Relaxed crystal structures

Ni3Sb (Pmmn), relaxed in revTPSS:
{"group": "Pmmn", "origin": 2, "cell": {"a": 4.228, "b": 5.245, "c": 4.491}, "sites": [["Ni", "2a", 0.25, 0.25, 0.1871], ["Ni", "4e", 0.25, 0.0004, 0.6698], ["Sb", "2b", 0.25, 0.75, 0.1741]]}

NiSe2 (Pnnm), relaxed in PBEsol:
{"group": "Pnnm", "cell": {"a": 4.847, "b": 5.885, "c": 3.628}, "sites": [["Ni", "2a", 0, 0, 0], ["Se", "4g", 0.2124, 0.3726, 0]]}
